Relaxed crystal structures

NaNiIO6 (P312), relaxed in r2SCAN+U:
{"group": "P312", "cell": {"a": 4.934, "c": 5.191}, "sites": [["Na", "1a", 0, 0, 0], ["Ni", "1d", "1/3", "2/3", 0.5], ["I", "1f", "2/3", "1/3", 0.5], ["O", "6l", 0.0025, 0.3733, 0.702]]}

BaNiO3 (P63cm), relaxed in r2SCAN+U:
{"group": "P6_3cm", "cell": {"a": 9.787, "c": 4.792}, "sites": [["Ba", "6c", 0.3336, 0, 0.25], ["Ni", "2a", 0, 0, 0.0434], ["Ni", "4b", "1/3", "2/3", 0.9722], ["O", "6c", 0.8534, 0, 0.2942], ["O", "12d", 0.1867, 0.6667, 0.2217]]}
